Relaxed crystal structures

HgSn5 (P6/mmm), relaxed in r2SCAN:
{"group": "P6/mmm", "cell": {"a": 5.482, "c": 6.201}, "sites": [["Hg", "1a", 0, 0, 0], ["Sn", "1b", 0, 0, 0.5], ["Sn", "4h", "1/3", "2/3", 0.2505]]}

HgSn5 (P6/mmm), relaxed in r2SCAN:
{"group": "P6/mmm", "cell": {"a": 5.568, "c": 6.013}, "sites": [["Hg", "1a", 0, 0, 0], ["Sn", "1b", 0, 0, 0.5], ["Sn", "2c", "1/3", "2/3", 0], ["Sn", "2d", "1/3", "2/3", 0.5]]}

HgPb3Sn2 (P-62m), relaxed in r2SCAN:
{"group": "P-62m", "cell": {"a": 5.973, "c": 5.62}, "sites": [["Hg", "1a", 0, 0, 0], ["Sn", "2c", "1/3", "2/3", 0], ["Pb", "3g", 0.3362, 0, 0.5]]}

RuSn2 (Fm-3m), relaxed in PBE:
{"group": "Fm-3m", "cell": {"a": 6.403}, "sites": [["Ru", "4a", 0, 0, 0], ["Sn", "8c", 0.25, 0.25, 0.25]]}

TiRuSn (F-43m), relaxed in PBE:
{"group": "F-43m", "cell": {"a": 6.188}, "sites": [["Ru", "4a", 0, 0, 0], ["Ti", "4c", 0.25, 0.25, 0.25], ["Sn", "4d", 0.75, 0.75, 0.75]]}

RhInSn (F-43m), relaxed in r2SCAN:
{"group": "F-43m", "cell": {"a": 6.317}, "sites": [["Rh", "4a", 0, 0, 0], ["In", "4c", 0.25, 0.25, 0.25], ["Sn", "4d", 0.75, 0.75, 0.75]]}

TcIrSn4 (P4/mmm), relaxed in PBE:
{"group": "P4/mmm", "cell": {"a": 4.554, "c": 6.482}, "sites": [["Tc", "1a", 0, 0, 0], ["Ir", "1d", 0.5, 0.5, 0.5], ["Sn", "4i", 0, 0.5, 0.25]]}

OsSn2 (Fm-3m), relaxed in r2SCAN:
{"group": "Fm-3m", "cell": {"a": 6.364}, "sites": [["Os", "4a", 0, 0, 0], ["Sn", "8c", 0.25, 0.25, 0.25]]}

SnTe2 (P-3m1), relaxed in r2SCAN:
{"group": "P-3m1", "cell": {"a": 4.135, "c": 6.955}, "sites": [["Sn", "1a", 0, 0, 0], ["Te", "2d", "1/3", "2/3", 0.2515]]}

SnTe2 (P-3m1), relaxed in PBEsol:
{"group": "P-3m1", "cell": {"a": 4.303, "c": 5.637}, "sites": [["Sn", "1a", 0, 0, 0], ["Te", "2d", "1/3", "2/3", 0.3081]]}

SnPo2 (P-3m1), relaxed in r2SCAN:
{"group": "P-3m1", "cell": {"a": 4.496, "c": 5.891}, "sites": [["Sn", "1a", 0, 0, 0], ["Po", "2d", "1/3", "2/3", 0.3051]]}

RuIrInSn3 (R3m), relaxed in r2SCAN:
{"group": "R3m", "cell": {"a": 4.467, "c": 22.15}, "sites": [["Ru", "3a", 0, 0, 0], ["Ir", "3a", 0, 0, 0.5051], ["In", "3a", 0, 0, 0.1254], ["Sn", "3a", 0, 0, 0.379], ["Sn", "3a", 0, 0, 0.6288], ["Sn", "3a", 0, 0, 0.8776]]}

RuIrInSn3 (Pmm2), relaxed in r2SCAN:
{"group": "Pmm2", "cell": {"a": 4.459, "b": 4.482, "c": 6.389}, "sites": [["Ru", "1a", 0, 0, 0], ["Ir", "1d", 0.5, 0.5, 0.516], ["In", "1b", 0, 0.5, 0.2575], ["Sn", "1b", 0, 0.5, 0.7628], ["Sn", "1c", 0.5, 0, 0.2569], ["Sn", "1c", 0.5, 0, 0.759]]}

RuPtIn2Sn2 (R-3m), relaxed in r2SCAN:
{"group": "R-3m", "cell": {"a": 4.47, "c": 22.414}, "sites": [["Ru", "3a", 0, 0, 0], ["Pt", "3b", 0, 0, 0.5], ["In", "6c", 0, 0, 0.1225], ["Sn", "6c", 0, 0, 0.3742]]}
